Relaxed structures from a DFT study of these cases:
- an O vacancy with added S near the interface of amorphous Al2O3 on amorphous InGaZnO4
- an O vacancy near the interface of amorphous Al2O3 on amorphous InGaZnO4

They can include metastable forms and reference structures, such as a clean host or a free molecule. Learned potentials proposed many of the starting structures, and made any amorphous part.

A periodic cell (Al52Ga20In20O157SZn20, charge +3, net moment 1 μB), relaxed in r2SCAN:
270
Lattice="11 0 0 0 11 0 0 0 25.6374" pbc="T T T"
Ga 8.294 3.732 0.106
O 7.6 9.468 0.204
O 0.301 9.906 0.239
In 2.625 3.971 0.486
Zn 3.537 0.544 0.681
O 5.747 7.188 0.678
Zn 6.877 0.152 0.76
In 9.434 9.097 1.04
Ga 5.719 5.299 1.095
In 3.627 7.529 1.088
O 5.828 3.218 1.171
O 9.017 5.221 1.164
In 0.033 6.153 1.218
O 1.44 7.728 1.154
O 3.869 5.394 1.342
O 3.03 2.203 1.643
Zn 0.123 2.887 1.608
O 9.167 3.018 1.617
O 3.355 9.823 1.613
O 0.29 0.974 1.695
Zn 1.48 9.644 1.839
O 0.967 4.481 2.208
O 5.775 0.286 2.396
O 8.752 10.622 2.428
O 9.637 7.526 2.521
Ga 5.821 2.13 2.585
O 6.407 5.551 2.883
Zn 8.43 5.867 3.023
Ga 10.329 0.289 3.087
O 4.301 7.702 3.113
Ga 2.848 2.038 3.447
O 0.374 9.732 3.472
In 4.261 9.891 3.515
Zn 8.886 2.914 3.557
O 7.237 2.061 3.745
O 1.014 6.711 3.706
O 4.602 2.694 3.894
Zn 4.968 4.718 3.969
Ga 1.347 4.873 3.997
Ga 10.71 7.991 3.974
In 7.341 10.922 4.124
O 2.902 0.38 4.181
Zn 2.832 7.139 4.234
O 9.356 4.591 4.281
In 6.004 7.333 4.338
O 1.648 3.014 4.389
O 10.117 1.493 4.462
O 5.994 9.397 4.527
O 3.201 5.218 4.613
O 7.92 6.924 4.982
Zn 1.576 10.21 5.003
O 2.919 8.839 5.122
O 8.761 10.084 5.44
Ga 5.62 2.45 5.543
O 6.138 4.229 5.539
Zn 0.116 2.967 5.653
O 10.649 8.164 5.777
O 6.501 0.923 5.9
O 0.832 4.906 5.907
In 8.217 5.006 5.95
O 5.073 6.809 6.197
In 9.742 0.575 6.449
In 2.761 4.091 6.433
O 4.071 2.369 6.644
In 8.642 8.279 6.594
Zn 0.236 6.524 6.704
O 0.796 10.768 6.696
In 3.814 8.265 6.922
O 9.665 2.663 6.993
Zn 2.66 0.898 7.095
O 1.462 2.548 7.191
O 9.36 6.305 7.324
O 4.099 10.364 7.348
Zn 5.619 5.388 7.44
O 1.695 7.633 7.569
In 6.234 10.822 7.609
O 7.362 4.476 7.808
O 6.969 8.845 7.766
Ga 0.72 9.233 7.769
O 8.315 0.446 8.043
O 3.949 4.532 8.164
In 7.997 2.571 8.436
O 10.009 9.018 8.493
O 5.984 1.852 8.647
Ga 4.284 2.63 8.608
In 0.165 3.054 8.749
Zn 8.554 5.566 8.963
O 4.138 8.237 9.015
O 3.217 1.078 9.102
O 1.825 9.692 9.272
Ga 3.769 10.117 9.271
O 10.832 1.124 9.445
O 5.858 6.021 9.495
O 9.378 3.869 9.582
Zn 2.103 7.598 9.556
In 6.242 8.129 9.589
In 9.248 10.908 9.83
O 5.593 10.326 9.946
Zn 1.505 0.472 9.986
O 1.553 3.863 10.058
O 8.207 7.097 10.12
Ga 9.871 7.912 10.082
Ga 4.345 5.176 10.172
O 0.331 6.875 10.302
O 4.321 3.309 10.413
Zn 6.094 1.305 10.539
O 8.053 1.558 10.511
O 2.976 6.375 10.766
O 9.713 9.419 11.153
Ga 2.696 2.938 11.267
Zn 6.935 6.026 11.489
O 3.387 9.281 11.527
O 2.03 1.276 11.639
In 8.995 3.082 11.569
In 1.025 5.297 11.558
O 6.005 8.031 11.904
O 5.047 5.61 12.012
Ga 4.193 7.319 11.956
Zn 4.958 10.313 12.057
O 5.232 1.235 12.207
O 10.803 3.53 12.336
O 8.008 4.739 12.348
O 2.578 4.098 12.676
Ga 2.281 9.133 13.023
Ga 9.907 9.433 13.025
O 10.268 0.291 13.091
Ga 1.005 1.038 13.097
O 0.532 8.467 13.382
O 7.925 2.258 13.476
Zn 4.25 4.562 13.496
O 0.392 5.705 13.533
O 3.325 7.662 13.527
O 8.514 8.439 13.602
Ga 6.074 1.863 13.681
Ga 6.729 8.45 13.682
O 5.841 10.061 13.796
O 1.944 10.694 13.925
Al 7.702 4.132 13.99
O 5.898 3.673 14.066
Al 0.087 4.028 14.08
O 0.728 2.3 14.365
Al 0.629 7.08 14.566
In 9.556 1.491 14.728
O 9.409 3.767 14.884
O 7.487 5.631 14.998
O 5.828 7.663 15.245
O 5.255 1.271 15.306
O 4.182 5.741 15.262
Al 3.738 7.574 15.341
O 3.587 9.464 15.333
Al 5.089 10.465 15.333
O 2.04 6.841 15.575
O 3.127 3.399 15.732
O 10.323 7.215 15.713
O 9.553 10.336 15.707
Al 2.115 10.393 15.704
O 0.782 4.3 15.848
Al 5.861 5.747 15.84
S 7.993 10.946 15.87
Al 2.504 5.098 15.996
Al 8.727 6.485 16.003
Al 1.444 2.542 16.088
O 2.268 0.997 16.318
Al 4.656 2.725 16.333
O 0.779 9.454 16.384
O 8.314 8.137 16.55
Al 10.022 8.834 16.544
O 10.604 1.983 16.604
O 5.773 4.098 16.719
Al 9.753 3.586 16.765
O 5.599 9.752 16.872
Al 6.624 8.252 16.963
O 8.918 5.151 17.186
O 8.053 2.801 17.283
O 3.959 7.652 17.308
O 6.61 6.376 17.418
Al 7.258 4.363 17.645
O 2.51 5.237 17.779
O 2.881 10.22 17.792
Al 7.922 1.159 17.861
O 4.356 1.95 17.888
Al 4.284 9.261 17.938
O 1.609 2.634 18.048
Al 1.196 9.591 18.128
Al 2.707 1.096 18.162
Al 2.791 6.85 18.38
O 10.247 9.077 18.446
O 10.349 3.55 18.531
Al 10.936 1.81 18.614
O 6.523 0.536 18.696
Al 1.218 4.325 18.682
O 1.455 7.951 18.657
O 0.924 0.219 18.81
O 9.375 0.808 18.771
O 6.78 8.512 18.759
O 0.162 5.752 18.911
Al 7.252 6.799 19.171
Al 9.49 5.061 19.277
Al 10.765 7.423 19.319
O 7.511 4.761 19.354
O 8.998 6.854 19.369
Al 5.153 1.535 19.459
Al 9.532 10.28 19.633
O 4.615 9.348 19.708
Al 6.434 9.976 19.846
O 3.421 0.927 19.899
O 3.546 6.71 19.967
O 0.503 1.93 20.429
O 6.008 2.844 20.426
O 1.955 4.251 20.353
O 6.026 6.419 20.41
O 8.063 10.155 20.527
Al 1.009 0.215 20.716
Al 6.194 4.655 20.807
Al 4.905 7.772 20.8
O 2.119 9.786 20.844
O 5.647 0.382 20.935
O 9.812 4.692 20.987
O 0.159 7.488 21.03
O 10.515 10.315 21.045
Al 3.8 10.497 20.971
Al 3.012 5.477 21.104
Al 1.346 3.007 21.482
O 6.248 8.812 21.524
O 4.437 4.574 21.677
Al 6.607 1.736 21.763
Al 1.719 8.179 21.787
Al 0.113 5.784 21.855
O 3.647 8.258 22.024
O 1.885 6.296 22.175
Al 7.673 9.592 22.158
O 8.273 2.299 22.255
O 7.226 4.826 22.319
Al 8.9 4.137 22.415
O 1.014 0.47 22.531
O 2.733 2.434 22.492
O 0.527 4.002 22.649
O 3.906 10.937 22.778
Al 4.176 3.344 22.922
Al 10.662 10.205 22.852
O 9.131 9.052 22.992
O 7.141 0.101 23.116
O 5.635 2.343 23.14
O 9.871 5.973 23.111
Al 2.487 0.845 23.314
O 0.825 8.853 23.29
O 5.082 6.479 23.611
Al 6.62 5.766 23.699
Al 4.179 7.933 23.652
Al 5.399 10.847 23.747
Al 8.493 1.363 23.78
Al 9.337 7.456 23.788
O 9.979 0.45 24.157
O 9.338 3.656 24.175
O 7.636 7.15 24.215
Al 0.115 3.953 24.327
O 5.4 9.143 24.26
O 4.09 3.46 24.685
O 2.871 8.054 24.79
O 2.146 0.529 24.97
Al 5.713 2.614 25.048
Al 1.088 8.392 25.027
O 6.705 4.625 25.102
O 7.543 1.95 25.2
Al 6.585 8.204 25.191
O 5.228 0.794 25.261
O 0.559 2.559 25.308
O 1.027 5.137 25.253
O 10.302 7.64 25.276
Al 0.416 0.735 25.458

A periodic cell (Al52Ga20In20O157SZn20, charge +2), relaxed in r2SCAN:
270
Lattice="11 0 0 0 11 0 0 0 25.6374" pbc="T T T"
O 7.604 9.482 0.224
O 0.318 9.921 0.249
Ga 8.342 3.758 0.312
In 2.618 3.95 0.495
Zn 7.017 0.261 0.72
Zn 3.608 0.53 0.696
O 5.736 7.179 0.674
In 9.442 9.101 1.046
Ga 5.73 5.292 1.083
O 9.007 5.336 1.095
In 3.614 7.505 1.097
O 5.888 3.233 1.181
In 10.982 6.151 1.186
O 1.429 7.722 1.166
O 3.876 5.373 1.361
O 3.128 2.201 1.645
O 9.132 2.665 1.601
Zn 0.03 2.906 1.636
O 3.366 9.814 1.621
O 0.454 0.982 1.749
Zn 1.489 9.651 1.853
O 0.965 4.481 2.189
O 5.831 0.293 2.37
O 8.778 10.647 2.419
O 9.635 7.57 2.543
Ga 5.787 2.13 2.579
O 6.409 5.562 2.881
Zn 8.453 5.847 2.931
Ga 10.352 0.338 3.052
O 4.299 7.696 3.117
Ga 2.835 2.03 3.429
Zn 8.837 2.913 3.478
O 0.375 9.754 3.481
In 4.277 9.89 3.511
O 1.002 6.721 3.737
O 7.158 2.119 3.822
O 4.579 2.712 3.892
Zn 4.948 4.726 3.933
Ga 1.336 4.879 3.976
Ga 10.709 8.02 3.984
In 7.349 10.939 4.101
O 2.932 0.388 4.2
O 9.342 4.574 4.25
Zn 2.823 7.146 4.234
In 6.021 7.329 4.315
O 1.644 3.015 4.373
O 10.102 1.497 4.462
O 6.012 9.398 4.506
O 3.189 5.224 4.602
O 7.927 6.941 4.992
Zn 1.583 10.226 4.988
O 2.918 8.846 5.121
O 8.747 10.076 5.431
Ga 5.668 2.456 5.49
O 6.114 4.261 5.534
Zn 0.09 2.974 5.617
O 10.665 8.189 5.798
O 6.515 0.917 5.908
O 0.822 4.893 5.895
In 8.209 5.017 5.909
O 5.083 6.823 6.184
In 9.742 0.569 6.418
In 2.765 4.068 6.394
O 4.102 2.371 6.626
In 8.637 8.278 6.586
Zn 0.239 6.516 6.679
O 0.799 10.775 6.688
In 3.811 8.255 6.911
O 9.681 2.65 6.999
Zn 2.681 0.906 7.051
O 1.47 2.541 7.171
O 9.366 6.303 7.309
O 4.111 10.361 7.32
Zn 5.612 5.365 7.393
O 1.698 7.62 7.566
In 6.244 10.82 7.599
Ga 0.715 9.22 7.725
O 7.365 4.47 7.778
O 6.977 8.852 7.777
O 8.328 0.446 8.031
O 3.94 4.535 8.145
In 7.999 2.57 8.411
O 10.013 9.021 8.48
O 5.989 1.853 8.649
Ga 4.288 2.632 8.587
In 0.171 3.058 8.724
Zn 8.544 5.562 8.933
O 4.13 8.245 9.009
O 3.217 1.078 9.075
O 1.827 9.697 9.246
Ga 3.767 10.132 9.223
O 10.843 1.156 9.497
O 5.85 6.015 9.479
O 9.375 3.872 9.56
Zn 2.089 7.62 9.557
In 6.229 8.124 9.579
In 9.267 10.914 9.808
O 5.571 10.327 9.946
Zn 1.519 0.472 9.979
O 1.524 3.886 10.062
Ga 4.322 5.184 10.136
O 8.196 7.091 10.093
Ga 9.854 7.908 10.052
O 0.321 6.895 10.323
O 4.293 3.318 10.398
Zn 6.101 1.298 10.53
O 8.057 1.552 10.499
O 2.957 6.378 10.75
O 9.706 9.415 11.123
Ga 2.671 2.962 11.257
In 8.992 3.093 11.536
Zn 6.914 6.022 11.46
O 2.048 1.284 11.638
In 1.002 5.323 11.579
O 3.359 9.251 11.569
Ga 4.169 7.328 11.94
O 5.987 8.028 11.882
O 5.025 5.616 11.99
Zn 4.94 10.305 12.032
O 5.212 1.23 12.182
O 10.786 3.559 12.332
O 7.999 4.745 12.318
O 2.545 4.115 12.68
Ga 9.894 9.389 12.981
O 10.307 0.245 13.079
Ga 1.026 1.018 13.094
Ga 2.28 9.104 13.084
O 7.875 2.271 13.438
O 0.516 8.458 13.43
Zn 4.22 4.602 13.479
O 3.309 7.604 13.536
O 8.518 8.319 13.493
O 0.36 5.718 13.59
Ga 6.015 1.901 13.656
Ga 6.729 8.417 13.665
O 5.828 10.034 13.775
O 5.871 3.712 14.041
Al 7.689 4.131 13.954
O 1.937 10.685 13.954
Al 0.08 4.023 14.074
O 0.734 2.299 14.35
Al 0.565 7.095 14.644
In 9.549 1.506 14.673
O 9.405 3.725 14.857
O 7.49 5.615 14.98
O 5.133 1.277 15.227
O 5.786 7.635 15.211
O 4.162 5.709 15.294
Al 3.741 7.549 15.337
O 3.542 9.443 15.325
Al 5.062 10.471 15.305
S 8.034 10.775 15.399
O 2.015 6.846 15.607
Al 2.066 10.393 15.744
O 3.092 3.397 15.757
Al 5.863 5.672 15.833
O 10.286 7.295 15.825
O 0.732 4.274 15.886
Al 2.481 5.091 16.014
Al 8.702 6.471 16.027
Al 1.428 2.518 16.099
O 2.288 1.001 16.33
Al 4.619 2.68 16.326
O 0.525 9.668 16.393
O 8.218 8.129 16.49
O 10.626 1.922 16.602
Al 9.812 3.544 16.739
O 5.804 4.013 16.7
Al 9.816 8.953 16.71
O 5.579 9.751 16.842
Al 6.532 8.2 16.944
O 8.774 10.59 16.918
O 8.893 5.069 17.149
O 8.112 2.638 17.221
O 3.965 7.645 17.304
O 6.583 6.351 17.379
Al 7.298 4.181 17.628
O 2.801 10.167 17.733
O 2.503 5.234 17.79
Al 8.066 1.012 17.903
O 4.376 1.897 17.884
Al 4.252 9.269 17.917
O 1.615 2.624 18.075
Al 1.105 9.605 18.134
Al 2.705 1.085 18.178
Al 2.768 6.86 18.367
O 10.361 3.537 18.526
O 1.407 7.948 18.588
O 10.218 9.084 18.558
O 6.584 0.475 18.654
Al 10.962 1.82 18.703
Al 1.225 4.321 18.701
O 6.742 8.458 18.734
O 0.925 0.217 18.858
O 0.158 5.737 18.916
O 9.411 0.912 19.017
Al 7.217 6.738 19.118
O 7.518 4.686 19.315
Al 9.484 5.033 19.263
O 8.973 6.814 19.302
Al 10.744 7.402 19.325
Al 5.209 1.485 19.449
O 4.593 9.323 19.678
Al 9.549 10.317 19.744
Al 6.441 9.92 19.825
O 3.424 0.897 19.884
O 3.509 6.718 19.958
O 1.954 4.256 20.37
O 5.999 6.352 20.359
O 0.556 1.932 20.479
O 6.045 2.779 20.451
O 8.057 10.097 20.54
Al 1.041 0.209 20.77
Al 6.195 4.596 20.809
Al 4.904 7.737 20.778
O 5.638 0.329 20.876
O 2.133 9.768 20.861
O 9.815 4.71 20.98
O 0.148 7.476 21.036
Al 3.828 10.484 20.968
Al 3.013 5.484 21.11
O 10.538 10.329 21.129
Al 1.383 3.016 21.52
O 6.249 8.75 21.491
O 4.435 4.56 21.656
Al 6.649 1.638 21.834
Al 1.719 8.18 21.809
Al 0.107 5.778 21.868
O 3.657 8.22 22.029
O 1.874 6.289 22.186
Al 7.637 9.583 22.182
O 8.314 2.325 22.266
O 7.232 4.841 22.315
Al 8.907 4.176 22.417
O 2.76 2.449 22.526
O 1.056 0.473 22.574
O 0.513 3.998 22.661
O 3.93 10.932 22.774
Al 4.206 3.364 22.942
Al 10.666 10.234 22.925
O 7.033 0.085 23.023
O 9.118 9.071 23.03
O 5.667 2.386 23.14
O 9.834 5.931 23.133
Al 2.534 0.851 23.339
O 0.829 8.857 23.304
O 5.065 6.423 23.613
Al 6.624 5.754 23.72
Al 4.187 7.894 23.66
Al 9.32 7.453 23.799
Al 5.403 10.819 23.776
Al 8.753 1.715 23.891
O 10.049 0.531 24.212
O 9.366 3.534 24.212
O 7.617 7.164 24.209
O 5.396 9.111 24.27
Al 0.146 3.953 24.351
O 4.118 3.48 24.703
O 2.872 8.032 24.794
O 2.204 0.529 24.995
Al 5.766 2.637 25.037
Al 1.093 8.39 25.041
O 6.744 4.605 25.106
O 7.551 1.951 25.197
O 1.04 5.167 25.236
Al 6.593 8.215 25.223
O 5.251 0.808 25.255
O 10.315 7.665 25.256
O 0.647 2.589 25.35
Al 0.497 0.755 25.516

A periodic cell (Al52Ga20In20O157SZn20), relaxed in r2SCAN:
270
Lattice="11 0 0 0 11 0 0 0 25.6374" pbc="T T T"
Ga 8.289 3.744 0.339
O 7.584 9.486 0.253
O 0.283 9.928 0.271
In 2.569 3.951 0.519
Zn 6.93 0.253 0.679
Zn 3.566 0.535 0.699
O 5.715 7.187 0.675
Ga 5.698 5.302 1.098
O 8.982 5.316 1.102
In 3.585 7.512 1.094
O 1.398 7.723 1.145
In 9.421 9.095 1.092
O 5.875 3.225 1.197
In 10.957 6.145 1.175
O 3.844 5.387 1.336
O 3.103 2.202 1.644
O 9.067 2.645 1.631
O 3.369 9.798 1.597
Zn 10.967 2.894 1.666
O 0.412 0.978 1.779
Zn 1.494 9.646 1.851
O 0.934 4.462 2.181
O 5.822 0.276 2.338
O 9.668 7.522 2.545
O 8.831 10.569 2.541
Ga 5.823 2.097 2.586
O 6.414 5.546 2.879
Zn 8.467 5.789 2.964
Ga 10.405 0.292 3.146
O 4.34 7.694 3.096
Ga 2.873 2.007 3.437
Zn 8.868 2.83 3.543
O 0.435 9.707 3.503
In 4.333 9.872 3.48
O 1.103 6.698 3.696
O 7.168 2.05 3.855
O 4.619 2.668 3.898
Zn 5.012 4.679 3.99
Ga 1.355 4.852 3.969
Ga 10.779 7.95 3.967
O 2.95 0.34 4.15
In 7.457 10.91 4.223
O 1.648 2.979 4.347
O 9.36 4.522 4.255
Zn 2.92 7.101 4.285
In 6.08 7.319 4.297
O 10.103 1.435 4.549
O 6.085 9.386 4.461
O 3.222 5.163 4.565
O 7.968 6.887 5.017
Zn 1.651 10.157 5.014
O 3.016 8.818 5.135
Ga 5.743 2.387 5.511
O 6.188 4.201 5.54
Zn 0.12 2.888 5.637
O 8.819 10.071 5.607
O 10.708 8.084 5.76
O 0.844 4.857 5.876
O 6.647 0.89 6.01
In 8.289 4.97 5.959
O 5.083 6.781 6.103
In 2.792 4.008 6.355
O 4.142 2.294 6.56
In 8.731 8.215 6.645
In 9.832 0.49 6.696
Zn 0.313 6.485 6.722
O 0.905 10.711 6.716
In 3.935 8.257 6.94
Zn 2.756 0.87 7.058
O 1.503 2.49 7.149
O 9.724 2.6 7.059
Zn 5.649 5.34 7.349
O 4.197 10.351 7.326
O 9.433 6.231 7.369
O 1.812 7.596 7.571
In 6.395 10.795 7.73
O 7.432 4.396 7.792
O 7.02 8.769 7.787
Ga 0.854 9.201 7.811
O 3.981 4.474 8.027
O 8.443 0.372 8.331
O 10.141 8.88 8.414
In 8.065 2.529 8.513
Ga 4.372 2.669 8.518
O 6.041 1.862 8.625
In 0.247 3.04 8.747
Zn 8.536 5.491 8.998
O 3.308 1.128 9.067
O 4.202 8.27 9.061
O 5.913 6.061 9.238
Ga 3.864 10.161 9.223
O 10.937 1.048 9.342
O 1.942 9.701 9.302
O 9.472 3.825 9.637
Zn 2.227 7.541 9.554
In 6.311 8.098 9.634
O 5.653 10.383 9.884
Zn 1.624 0.5 9.989
O 1.653 3.881 10.011
Ga 9.968 7.874 9.978
O 8.297 7.038 10.17
In 9.372 0.148 10.335
Ga 4.654 5.24 10.267
O 0.446 6.867 10.319
O 4.507 3.371 10.369
Zn 6.017 1.35 10.538
O 7.951 1.692 10.607
O 3.157 6.336 10.744
Ga 2.854 2.999 11.178
O 9.725 9.296 11.171
O 2.189 1.356 11.604
In 1.153 5.296 11.592
In 9.171 3.007 11.662
O 3.389 9.308 11.738
Zn 7.46 6.295 11.908
Ga 4.207 7.449 11.919
O 5.906 8.381 11.906
O 5.394 5.847 11.97
O 5.196 1.186 12.237
Zn 5.037 10.271 12.203
O 10.112 0.962 12.334
O 0.019 3.531 12.321
O 8.17 4.632 12.441
O 2.768 4.165 12.584
Ga 0.898 1.237 12.863
Ga 9.818 8.803 12.945
O 8.271 7.702 13.174
Ga 2.303 9.11 13.249
O 0.591 8.217 13.274
Zn 4.345 4.829 13.397
O 3.281 7.359 13.474
Ga 5.978 1.983 13.649
O 7.843 2.183 13.647
O 0.406 5.597 13.563
Ga 6.656 8.371 13.744
O 1.505 10.743 13.801
O 5.883 3.783 13.974
O 6.114 10.104 13.994
Al 0.016 3.96 14.114
Al 7.726 4.062 14.051
O 9.573 9.933 14.319
O 0.547 2.196 14.397
In 9.501 1.136 14.549
Al 0.626 6.972 14.556
O 9.37 3.772 14.904
O 7.422 5.566 15.042
O 3.036 9.227 15.083
O 5.69 7.583 15.225
O 5.316 1.427 15.346
O 4.097 5.662 15.302
Al 3.599 7.496 15.299
O 10.187 7.303 15.491
Al 1.844 10.44 15.567
Al 5.962 10.817 15.585
O 1.942 6.732 15.65
O 3.033 3.333 15.768
Al 5.782 5.696 15.825
O 0.707 4.239 15.878
Al 9.71 9.075 15.894
Al 2.439 5.01 16.024
Al 8.686 6.47 15.951
Al 1.319 2.481 16.122
S 8.122 0.021 16.285
O 2.179 0.967 16.3
O 8.134 8.159 16.274
O 0.365 9.713 16.343
Al 4.566 2.735 16.395
O 10.543 1.937 16.68
Al 9.699 3.544 16.744
O 5.705 4.089 16.753
O 5.439 9.703 16.809
Al 6.488 8.19 16.938
O 8.91 5.189 17.186
O 3.877 7.641 17.274
O 8.006 2.875 17.353
O 6.56 6.36 17.414
Al 7.212 4.433 17.641
O 2.677 10.167 17.737
O 2.452 5.209 17.803
O 4.266 1.907 17.915
Al 4.107 9.273 17.875
Al 7.874 1.298 18.067
O 1.56 2.625 18.079
Al 0.903 9.621 18.065
Al 2.593 1.041 18.152
Al 2.655 6.866 18.327
O 10.324 3.596 18.536
O 1.324 7.978 18.53
O 6.429 0.557 18.713
Al 10.883 1.846 18.653
Al 1.151 4.326 18.705
O 6.73 8.513 18.709
O 10.177 9.162 18.676
O 0.835 0.246 18.845
O 9.299 0.97 19.006
O 0.133 5.795 18.972
Al 7.186 6.81 19.181
Al 9.458 5.097 19.257
Al 10.675 7.498 19.32
O 7.453 4.786 19.363
O 8.927 6.867 19.358
Al 5.051 1.529 19.504
O 4.524 9.347 19.649
Al 9.467 10.369 19.738
Al 6.349 9.968 19.82
O 3.301 0.906 19.911
O 3.418 6.751 19.935
O 1.9 4.261 20.377
O 5.919 6.411 20.372
O 0.474 1.963 20.468
O 5.97 2.816 20.463
O 7.959 10.188 20.54
Al 0.96 0.24 20.748
Al 4.81 7.778 20.749
Al 6.139 4.646 20.813
O 5.519 0.364 20.92
O 2.042 9.784 20.885
O 9.756 4.735 20.981
Al 3.732 10.49 20.976
Al 2.944 5.508 21.089
O 0.086 7.516 21.051
O 10.426 10.43 21.159
Al 1.317 3.022 21.517
O 6.178 8.789 21.47
O 4.373 4.601 21.66
Al 6.578 1.666 21.841
Al 0.045 5.809 21.844
Al 1.643 8.204 21.808
O 3.598 8.247 22.026
O 1.814 6.307 22.182
Al 7.574 9.619 22.165
O 8.25 2.35 22.269
O 7.179 4.872 22.322
Al 8.858 4.204 22.418
O 2.707 2.48 22.538
O 0.999 0.516 22.572
O 0.445 4.002 22.663
O 3.846 10.932 22.795
Al 10.606 10.277 22.925
O 6.97 0.111 23.026
Al 4.147 3.404 22.95
O 9.046 9.094 23.025
O 5.609 2.425 23.147
O 9.784 5.955 23.13
Al 2.47 0.88 23.348
O 0.764 8.892 23.314
O 5.018 6.442 23.629
Al 6.576 5.771 23.736
Al 4.145 7.915 23.653
Al 9.276 7.481 23.794
Al 5.337 10.831 23.759
Al 8.704 1.737 23.889
O 9.993 0.547 24.229
O 9.311 3.548 24.22
O 7.577 7.175 24.217
O 5.366 9.127 24.27
Al 0.096 3.952 24.354
O 4.066 3.498 24.717
O 2.831 8.059 24.784
O 2.148 0.552 25.006
Al 5.715 2.658 25.041
Al 1.048 8.409 25.04
O 6.694 4.612 25.115
O 5.195 0.823 25.237
O 7.501 1.958 25.194
O 1.004 5.165 25.227
Al 6.565 8.232 25.23
O 10.267 7.681 25.257
O 0.577 2.593 25.373
Al 0.444 0.761 25.544
